Relaxed structures from a DFT study of F on O's site in amorphous Ga-Zn oxide (Ga:Zn = 5:1)

They can include metastable forms and reference structures, such as a clean host or a free molecule. Learned potentials proposed many of the starting structures, and made any amorphous part.

A periodic cell (FGa60O101Zn12, charge +1), relaxed in r2SCAN:
174
Lattice="12.8936 0 0 0 12.8936 0 0 0 12.8936" pbc="T T T"
O 5.939 0.196 0.022
O 0.451 4.892 0.111
O 9.301 1.07 0.188
O 11.878 2.397 0.152
O 2.1 2.845 0.177
O 3.528 5.576 0.226
O 3.739 11.719 0.19
Ga 7.457 1.214 0.272
Zn 7.213 7.572 0.254
O 1.062 0.041 0.435
O 0.192 7.486 0.407
Ga 5.306 5.115 0.563
O 3.405 8.754 0.615
Ga 12.25 9.352 0.592
Ga 2.165 4.551 0.839
Zn 10.083 12.268 0.838
O 11.54 11.065 0.991
O 7.902 9.326 1.146
O 10.694 8.319 1.217
O 11.026 5.768 1.293
Zn 2.27 1.304 1.427
O 8.478 4.013 1.364
O 5.988 6.689 1.356
Ga 4.855 12.447 1.423
O 0.847 10.12 1.505
O 5.483 3.845 1.786
Ga 12.773 6.28 1.791
Ga 0.185 11.888 1.766
Ga 12.104 2.147 1.949
Ga 2.433 9.366 2.007
O 7.196 1.463 2.103
O 11.577 0.396 2.273
Ga 9.924 4.653 2.26
O 8.833 11.921 2.335
O 3.841 0.759 2.393
Ga 7.091 3.315 2.383
O 1.401 5.239 2.409
O 0.927 2.216 2.664
Ga 8.471 10.157 2.713
O 11.169 3.433 2.879
O 5.742 11.877 2.924
Ga 10.42 7.527 2.955
Ga 5.889 6.812 3.114
O 1.81 7.985 3.06
O 3.391 10.336 3.202
Ga 7.903 0.261 3.332
F 4.116 5.964 3.319
O 9.395 5.991 3.462
Ga 2.363 6.333 3.472
O 12.195 7.148 3.459
O 1.062 12.363 3.489
O 9.606 9.005 3.662
Zn 5.189 10.196 3.786
O 5.935 8.418 3.916
Ga 4.752 0.334 4.013
Ga 11.009 0.254 4.013
O 7.591 3.383 4.145
O 9.385 1.115 4.229
Ga 0.994 1.164 4.196
O 7.829 10.592 4.447
O 6.355 5.752 4.485
Zn 11.919 3.401 4.638
Ga 0.572 8.056 4.584
Zn 2.246 11.045 4.568
O 4.754 2.094 4.725
O 0.554 9.908 4.708
O 6.742 0.37 4.804
O 12.173 1.433 4.928
Zn 8.28 5.186 4.898
O 1.748 6.582 5.142
O 10.943 11.772 5.159
Ga 6.482 2.421 5.298
O 3.768 12.298 5.288
Ga 9.1 9.449 5.466
O 1.913 1.896 5.671
Ga 5.018 5.344 5.723
Ga 6.354 8.209 5.73
Ga 12.069 10.462 5.744
Ga 9.415 2.169 5.761
O 10.278 3.776 5.768
O 3.258 4.514 5.878
O 12.834 4.401 5.989
O 5.844 10.065 6.034
Ga 7.161 11.599 5.954
Ga 3.663 2.692 6.117
O 8.119 7.947 6.102
O 10.829 9.137 6.164
Ga 1.558 5.229 6.348
O 5.633 3.797 6.512
O 5.109 7.01 6.522
O 2.981 9.793 6.488
O 7.784 2.448 6.578
O 0.346 8.064 6.59
O 8.068 5.301 6.836
O 8.641 10.742 6.828
Ga 11.291 4.737 7.009
Zn 11.193 12.778 7.021
O 10.651 6.468 7.072
Ga 3.752 12.723 7.084
O 9.753 1.048 7.218
Ga 1.204 1.472 7.356
Ga 11.598 8.017 7.437
Ga 1.854 8.72 7.416
Ga 4.566 9.937 7.394
O 12.353 11.269 7.398
O 6.843 12.8 7.377
O 4.043 1.585 7.549
O 1.951 12.661 7.591
Ga 8.852 6.743 7.67
Ga 6.98 4.186 7.809
Ga 8.092 1.218 8.047
O 12.414 1.173 8.028
O 1.172 5.37 8.109
O 2.843 7.365 8.13
O 4.611 11.569 8.229
Ga 4.699 6.978 8.434
O 1.829 2.723 8.548
Ga 8.638 10.062 8.508
Ga 0.866 11.522 8.542
O 5.339 8.711 8.588
O 8.867 8.275 8.745
O 11.563 4.274 8.798
O 6 5.529 8.784
O 1.44 9.816 8.9
O 7.384 2.803 8.99
Ga 6.308 12.157 9.052
Ga 0.526 3.905 9.205
O 11.919 8.351 9.161
O 9.008 5.798 9.425
O 7.113 10.538 9.404
Zn 3.426 1.899 9.528
Ga 2.092 6.273 9.485
O 8.112 0.223 9.644
O 10.061 10.779 9.568
Ga 12.335 0.982 9.856
O 3.859 6.101 10.036
O 5.548 0.615 10.069
Ga 10.46 4.978 10.167
O 0.486 12.379 10.183
O 4.753 3.151 10.286
Ga 10.996 9.331 10.346
Ga 5.848 9.383 10.324
Ga 6.371 2.229 10.421
Ga 5.19 4.905 10.359
Zn 8.51 7.327 10.537
Ga 9.441 12.274 10.54
O 0.001 2.589 10.558
O 1.127 5.017 10.587
Ga 1.076 9.282 10.648
O 10.729 0.747 10.723
O 1.554 7.505 10.894
O 3.05 0.544 10.998
O 5.115 10.945 11.051
O 4.42 8.529 11.173
O 11.348 6.229 11.311
O 9.81 3.726 11.358
O 7.218 8.654 11.438
O 2.136 10.529 11.468
Ga 4.683 12.671 11.533
O 9.833 8.605 11.585
O 12.39 9.595 11.555
Ga 0.266 6.324 11.744
Ga 1.729 12.328 11.708
O 6.2 5.233 11.856
Ga 10.333 2.111 11.996
O 7.22 2.591 11.985
O 8.972 11.477 12.124
Ga 0.47 3.156 12.219
Zn 3.43 7.26 12.151
Ga 3.808 10.021 12.177
Zn 8.119 4.425 12.29
Ga 8.515 9.755 12.332
O 8.649 6.392 12.467
Ga 10.376 6.987 12.788

A periodic cell (FGa60O101Zn12, charge +1), relaxed in HSE06:
174
Lattice="12.8936 0 0 0 12.8936 0 0 0 12.8936" pbc="T T T"
O 5.945 0.2 0.023
O 0.451 4.889 0.089
O 9.296 1.067 0.17
O 11.876 2.389 0.158
O 2.091 2.854 0.182
O 3.527 5.576 0.223
O 3.757 11.718 0.189
Ga 7.459 1.222 0.265
Zn 7.222 7.583 0.265
O 1.079 0.034 0.435
O 0.185 7.487 0.398
Ga 5.304 5.123 0.56
O 3.382 8.765 0.619
Ga 12.239 9.363 0.586
Ga 2.156 4.563 0.824
Zn 10.07 12.266 0.84
O 11.542 11.079 0.978
O 7.919 9.336 1.15
O 10.705 8.314 1.218
O 11.031 5.774 1.295
Zn 2.272 1.314 1.431
O 8.484 4.019 1.368
O 5.994 6.689 1.361
Ga 4.859 12.46 1.418
O 0.827 10.12 1.51
O 5.495 3.85 1.773
Ga 12.766 6.308 1.794
Ga 0.182 11.895 1.757
Ga 12.099 2.15 1.955
Ga 2.405 9.36 2.007
O 7.213 1.47 2.096
O 11.578 0.401 2.278
Ga 9.929 4.66 2.26
O 3.851 0.767 2.393
Ga 7.094 3.32 2.376
O 1.386 5.255 2.387
O 8.837 11.926 2.357
O 0.922 2.217 2.667
Ga 8.473 10.162 2.723
O 11.168 3.438 2.875
O 5.715 11.862 2.919
Ga 10.418 7.531 2.958
Ga 5.86 6.812 3.113
O 1.785 7.979 3.059
O 3.362 10.311 3.208
Ga 7.923 0.286 3.336
F 4.089 5.974 3.281
O 9.398 5.995 3.458
Ga 2.34 6.332 3.466
O 12.189 7.157 3.461
O 1.051 12.375 3.482
O 9.607 9.006 3.661
Zn 5.164 10.179 3.759
O 5.905 8.408 3.925
Ga 4.758 0.324 4.011
Ga 11.014 0.264 4.015
O 7.578 3.391 4.139
O 9.394 1.128 4.237
Ga 0.989 1.17 4.194
O 6.321 5.747 4.477
O 7.821 10.567 4.451
Zn 11.914 3.409 4.641
Ga 0.567 8.06 4.592
Zn 2.228 11.059 4.553
O 4.76 2.08 4.73
O 0.546 9.908 4.73
O 6.745 0.358 4.787
O 12.174 1.445 4.918
Zn 8.251 5.205 4.891
O 1.743 6.577 5.136
O 10.962 11.792 5.167
Ga 6.483 2.423 5.292
O 3.762 12.302 5.282
Ga 9.091 9.424 5.467
O 1.906 1.89 5.675
Ga 5.016 5.339 5.739
Ga 6.345 8.21 5.733
Ga 9.419 2.175 5.772
O 10.291 3.77 5.785
Ga 12.059 10.466 5.755
O 3.262 4.505 5.87
O 12.834 4.421 5.984
Ga 7.163 11.577 5.95
Ga 3.658 2.682 6.102
O 8.108 7.929 6.086
O 5.849 10.052 6.055
O 10.828 9.134 6.16
Ga 1.564 5.225 6.342
O 5.636 3.792 6.511
O 5.115 7.003 6.535
O 2.987 9.793 6.523
O 7.782 2.434 6.566
O 0.351 8.061 6.595
O 8.065 5.295 6.838
O 8.634 10.712 6.826
Ga 11.3 4.741 7.011
Zn 11.208 12.795 7.015
O 10.65 6.465 7.077
Ga 3.744 12.714 7.077
O 9.761 1.061 7.223
Ga 1.222 1.464 7.369
Ga 11.598 8.014 7.428
Ga 1.852 8.723 7.431
Ga 4.573 9.935 7.412
O 12.35 11.269 7.406
O 6.865 12.787 7.366
O 4.017 1.578 7.537
O 1.949 12.649 7.594
Ga 8.854 6.728 7.678
Ga 6.976 4.182 7.808
Ga 8.099 1.212 8.039
O 12.431 1.164 8.036
O 1.21 5.349 8.105
O 2.843 7.372 8.142
O 4.624 11.579 8.216
Ga 4.699 6.979 8.442
Ga 8.628 10.051 8.511
Ga 0.859 11.524 8.548
O 1.822 2.707 8.571
O 5.326 8.71 8.611
O 8.826 8.262 8.738
O 11.579 4.286 8.798
O 5.997 5.52 8.783
O 1.413 9.814 8.911
O 7.387 2.794 8.975
Ga 6.318 12.159 9.039
Ga 0.535 3.909 9.209
O 11.888 8.343 9.153
O 9.023 5.796 9.427
O 7.107 10.539 9.399
Zn 3.432 1.905 9.534
Ga 2.1 6.274 9.486
O 8.126 0.217 9.63
O 10.048 10.766 9.571
Ga 12.345 0.988 9.862
O 3.866 6.099 10.029
O 5.571 0.608 10.073
Ga 10.469 4.973 10.168
O 0.502 12.392 10.186
O 4.77 3.151 10.275
Ga 10.998 9.332 10.345
Ga 5.854 9.386 10.337
Ga 6.382 2.227 10.41
Ga 5.193 4.905 10.359
Zn 8.52 7.33 10.541
Ga 9.445 12.271 10.534
O 12.892 2.597 10.566
O 1.123 5.037 10.573
O 10.737 0.742 10.72
Ga 1.085 9.286 10.661
O 1.556 7.509 10.897
O 3.07 0.542 11.005
O 5.109 10.942 11.048
O 4.448 8.527 11.212
O 11.346 6.226 11.314
O 9.822 3.719 11.354
O 7.229 8.666 11.445
O 12.392 9.596 11.549
O 2.145 10.532 11.47
Ga 4.699 12.666 11.531
O 9.841 8.608 11.588
Ga 0.261 6.326 11.738
Ga 1.747 12.331 11.708
O 6.196 5.221 11.857
Ga 10.338 2.104 11.99
O 7.226 2.587 11.972
O 8.982 11.472 12.116
Ga 0.461 3.151 12.228
Zn 3.414 7.273 12.163
Ga 3.813 10.023 12.184
Zn 8.127 4.425 12.291
Ga 8.524 9.756 12.333
O 8.654 6.4 12.469
Ga 10.381 6.986 12.788

A periodic cell (FGa60O101Zn12, charge -1), relaxed in r2SCAN:
174
Lattice="12.8936 0 0 0 12.8936 0 0 0 12.8936" pbc="T T T"
O 5.935 0.212 0.047
O 3.551 5.552 0.141
O 9.31 1.09 0.172
O 11.905 2.453 0.151
O 2.121 2.896 0.182
O 0.476 4.927 0.176
O 3.728 11.739 0.207
Ga 7.461 1.234 0.268
O 1.076 0.091 0.433
O 0.197 7.568 0.413
Zn 7.258 7.579 0.399
Ga 5.338 5.155 0.52
O 3.382 8.772 0.632
Ga 12.239 9.428 0.569
Zn 10.052 12.281 0.81
Ga 2.191 4.593 0.908
O 11.56 11.159 0.92
O 7.883 9.359 1.119
O 10.697 8.437 1.218
O 8.56 4.027 1.345
Zn 2.29 1.37 1.413
O 11.115 5.948 1.441
O 5.954 6.684 1.383
Ga 4.844 12.463 1.447
O 0.835 10.184 1.502
O 5.535 3.743 1.573
Ga 0.184 11.956 1.76
Ga 12.13 2.198 1.945
Ga 0.141 6.569 1.995
Ga 2.373 9.341 2.029
O 7.246 1.488 2.1
O 11.592 0.445 2.276
Ga 7.117 3.355 2.313
Ga 9.992 4.719 2.255
O 8.781 11.924 2.266
O 3.824 0.786 2.402
O 1.61 5.39 2.457
O 0.95 2.249 2.67
Ga 8.426 10.156 2.71
O 11.186 3.457 2.889
Ga 10.428 7.521 2.939
O 1.615 7.891 2.91
Ga 5.193 7.044 3.017
O 5.669 11.882 2.968
Ga 7.917 0.258 3.333
O 3.339 10.215 3.284
Ga 2.858 6.474 3.42
O 9.39 5.996 3.478
O 1.044 12.392 3.504
O 12.155 7.193 3.598
O 9.545 8.982 3.647
O 6.038 8.541 3.768
Ga 11.042 0.315 4.022
Ga 4.713 0.354 4.039
Zn 5.13 10.232 3.966
O 7.474 3.501 4.096
F 3.873 4.728 4.055
O 9.394 1.141 4.223
Ga 1.014 1.202 4.206
O 6.215 6.053 4.432
O 7.943 10.741 4.444
Zn 11.964 3.481 4.64
Ga 0.657 7.996 4.618
Zn 2.216 11.06 4.583
O 6.732 0.435 4.773
O 4.687 2.067 4.815
Zn 8.106 5.293 4.784
O 0.592 9.872 4.758
O 12.192 1.499 4.925
O 1.935 6.627 5.087
O 10.996 11.813 5.149
Ga 6.448 2.454 5.251
O 3.682 12.33 5.293
Ga 6.423 7.747 5.414
Ga 9.062 9.478 5.457
Ga 4.812 5.306 5.597
O 1.894 1.917 5.707
Ga 12.073 10.459 5.724
Ga 9.439 2.191 5.765
O 10.339 3.759 5.804
O 5.809 10.261 5.92
Ga 7.135 11.633 5.944
O 12.842 4.543 5.968
O 8.104 7.963 6.088
Ga 3.628 2.728 6.22
O 10.814 9.159 6.151
O 5.638 3.838 6.403
Ga 1.563 5.374 6.399
O 7.786 2.481 6.518
O 3.204 4.514 6.476
O 5.036 6.973 6.476
O 3.007 9.791 6.504
O 0.372 7.997 6.608
O 8.039 5.349 6.77
O 8.62 10.761 6.844
Ga 11.307 4.779 7.017
Zn 11.157 12.747 7.043
O 10.631 6.491 7.093
Ga 3.729 12.702 7.103
O 9.732 1.042 7.208
Ga 4.655 9.922 7.312
Ga 1.18 1.474 7.375
Ga 11.599 8.032 7.414
Ga 1.875 8.726 7.421
O 12.334 11.247 7.405
O 6.819 12.849 7.364
O 4.012 1.558 7.61
O 1.924 12.657 7.607
Ga 6.937 4.221 7.724
Ga 8.827 6.761 7.661
O 12.387 1.149 8.036
Ga 8.063 1.256 8.011
O 2.82 7.35 8.133
O 1.031 5.462 8.167
O 4.611 11.546 8.23
Ga 4.685 6.96 8.362
Ga 8.601 10.063 8.508
O 1.774 2.713 8.595
O 5.336 8.699 8.568
Ga 0.84 11.52 8.553
O 11.527 4.276 8.809
O 6.004 5.537 8.754
O 8.826 8.281 8.75
O 7.337 2.829 8.927
O 1.424 9.816 8.906
Ga 6.293 12.175 9.027
O 11.888 8.377 9.142
Ga 0.494 3.933 9.219
O 9 5.821 9.438
O 7.087 10.558 9.415
Zn 3.41 1.916 9.547
Ga 2.077 6.266 9.507
O 8.107 0.259 9.615
O 10.036 10.802 9.554
Ga 12.331 1 9.868
O 3.858 6.092 10.004
O 5.559 0.612 10.089
Ga 10.46 5.016 10.182
O 0.482 12.394 10.194
O 4.757 3.16 10.285
Ga 5.204 4.918 10.334
Ga 5.812 9.373 10.313
Ga 10.971 9.351 10.331
Ga 6.378 2.242 10.395
Ga 9.419 12.302 10.522
O 12.853 2.61 10.578
O 1.127 4.978 10.643
Zn 8.479 7.328 10.573
O 10.722 0.761 10.728
Ga 1.072 9.278 10.653
O 1.528 7.495 10.901
O 3.058 0.547 11.007
O 4.349 8.552 11.147
O 5.118 10.937 11.097
O 9.819 3.752 11.364
O 11.358 6.245 11.354
O 7.175 8.637 11.443
O 12.375 9.626 11.528
O 2.116 10.541 11.481
Ga 4.694 12.674 11.55
O 9.812 8.631 11.571
Ga 1.728 12.345 11.718
O 6.253 5.253 11.805
Ga 0.274 6.327 11.819
O 7.259 2.584 11.944
Ga 10.36 2.141 12.005
O 8.928 11.495 12.095
Ga 0.506 3.246 12.202
Zn 3.453 7.263 12.171
Ga 3.789 10.035 12.197
Zn 8.133 4.452 12.29
Ga 8.467 9.767 12.293
O 8.688 6.432 12.534
Ga 10.425 7.032 12.848

A periodic cell (FGa60O101Zn12, charge -1), relaxed in HSE06:
174
Lattice="12.8936 0 0 0 12.8936 0 0 0 12.8936" pbc="T T T"
O 5.941 0.214 0.049
O 0.476 4.915 0.147
O 3.551 5.556 0.139
O 9.303 1.084 0.154
O 11.897 2.436 0.159
O 2.113 2.899 0.191
O 3.745 11.739 0.204
Ga 7.459 1.242 0.259
O 1.09 0.083 0.434
O 0.194 7.562 0.406
Zn 7.26 7.588 0.407
Ga 5.336 5.163 0.516
O 3.368 8.787 0.632
Ga 12.234 9.433 0.567
Zn 10.041 12.275 0.812
Ga 2.184 4.603 0.889
O 11.562 11.164 0.917
O 7.901 9.367 1.125
O 10.709 8.428 1.22
O 8.566 4.035 1.349
Zn 2.288 1.375 1.423
O 11.123 5.948 1.44
O 5.943 6.693 1.379
Ga 4.848 12.472 1.444
O 0.824 10.182 1.503
O 5.552 3.755 1.564
Ga 0.182 11.957 1.752
Ga 12.12 2.193 1.954
Ga 0.136 6.586 1.996
Ga 2.36 9.34 2.03
O 7.262 1.497 2.09
O 11.59 0.443 2.282
Ga 7.124 3.36 2.309
Ga 9.998 4.725 2.252
O 8.789 11.929 2.29
O 3.833 0.792 2.4
O 1.599 5.401 2.433
O 0.939 2.245 2.675
Ga 8.434 10.161 2.72
O 11.184 3.461 2.885
Ga 10.429 7.524 2.943
O 1.603 7.893 2.91
Ga 5.186 7.032 3.018
O 5.645 11.875 2.968
Ga 7.93 0.283 3.332
O 3.32 10.197 3.293
Ga 2.839 6.475 3.415
O 9.397 5.998 3.473
O 1.034 12.399 3.495
O 12.153 7.202 3.596
O 9.546 8.978 3.649
O 6.007 8.526 3.788
Ga 4.712 0.346 4.036
Ga 11.039 0.316 4.023
F 3.88 4.726 4.043
Zn 5.114 10.225 3.971
O 7.467 3.499 4.091
O 9.4 1.149 4.23
Ga 1.003 1.202 4.207
O 6.21 6.045 4.432
O 7.937 10.716 4.45
Zn 11.953 3.482 4.644
Ga 0.65 8.001 4.622
Zn 2.199 11.068 4.568
O 6.736 0.429 4.759
O 4.692 2.055 4.818
Zn 8.105 5.292 4.783
O 0.578 9.873 4.77
O 12.186 1.502 4.917
O 1.92 6.623 5.08
Ga 6.448 2.451 5.246
O 11.01 11.826 5.157
O 3.67 12.337 5.289
Ga 6.414 7.724 5.415
Ga 9.049 9.456 5.46
Ga 4.809 5.291 5.591
O 1.883 1.903 5.71
Ga 12.062 10.459 5.737
Ga 9.439 2.195 5.772
O 10.344 3.755 5.819
O 5.794 10.275 5.923
Ga 7.135 11.619 5.94
O 12.837 4.552 5.964
O 8.092 7.946 6.08
Ga 3.619 2.711 6.204
O 10.807 9.158 6.154
O 5.64 3.833 6.399
O 3.197 4.494 6.444
Ga 1.563 5.364 6.386
O 7.782 2.469 6.509
O 5.033 6.952 6.478
O 3.007 9.798 6.533
O 0.372 8.01 6.612
O 8.043 5.341 6.776
O 8.605 10.734 6.844
Ga 11.313 4.781 7.02
Zn 11.175 12.769 7.032
O 10.631 6.488 7.1
Ga 3.719 12.693 7.097
O 9.74 1.056 7.211
Ga 4.657 9.927 7.322
Ga 1.196 1.469 7.391
Ga 11.597 8.03 7.41
Ga 1.869 8.735 7.435
O 12.332 11.252 7.41
O 6.839 12.841 7.358
O 3.987 1.551 7.6
O 1.922 12.65 7.618
Ga 6.932 4.219 7.72
Ga 8.83 6.746 7.673
O 12.403 1.147 8.046
Ga 8.071 1.251 8.006
O 2.82 7.368 8.143
O 1.059 5.454 8.154
O 4.621 11.556 8.22
Ga 4.685 6.961 8.361
Ga 8.593 10.053 8.512
O 1.771 2.709 8.61
O 5.329 8.7 8.575
Ga 0.83 11.524 8.561
O 8.793 8.27 8.747
O 11.544 4.288 8.811
O 6.008 5.533 8.751
O 7.34 2.823 8.913
O 1.397 9.818 8.916
Ga 6.299 12.178 9.016
O 11.86 8.371 9.137
Ga 0.507 3.945 9.223
O 9.016 5.822 9.445
O 7.082 10.56 9.409
Zn 3.417 1.925 9.55
Ga 2.083 6.277 9.502
O 8.121 0.255 9.606
O 10.025 10.791 9.559
Ga 12.34 1.011 9.876
O 3.866 6.089 9.981
O 5.581 0.608 10.093
Ga 10.469 5.012 10.184
O 0.494 12.41 10.199
O 4.774 3.164 10.273
Ga 5.209 4.923 10.328
Ga 5.817 9.377 10.318
Ga 10.973 9.352 10.333
Ga 6.387 2.243 10.384
Ga 9.424 12.3 10.519
O 12.86 2.62 10.586
O 1.13 5.011 10.623
Zn 8.491 7.333 10.579
O 10.729 0.759 10.725
Ga 1.079 9.285 10.666
O 1.534 7.505 10.906
O 3.076 0.548 11.012
O 5.114 10.937 11.092
O 4.372 8.553 11.171
O 9.83 3.747 11.363
O 11.357 6.242 11.357
O 7.185 8.651 11.448
O 12.378 9.627 11.527
O 2.125 10.548 11.48
Ga 4.708 12.671 11.548
O 9.82 8.634 11.575
Ga 1.745 12.351 11.717
O 6.247 5.247 11.804
Ga 0.273 6.327 11.81
O 7.262 2.583 11.932
Ga 10.358 2.134 12
O 8.942 11.487 12.088
Ga 0.494 3.224 12.223
Zn 3.438 7.281 12.187
Ga 3.795 10.04 12.197
Zn 8.138 4.453 12.292
Ga 8.476 9.765 12.297
O 8.692 6.441 12.54
Ga 10.431 7.027 12.852
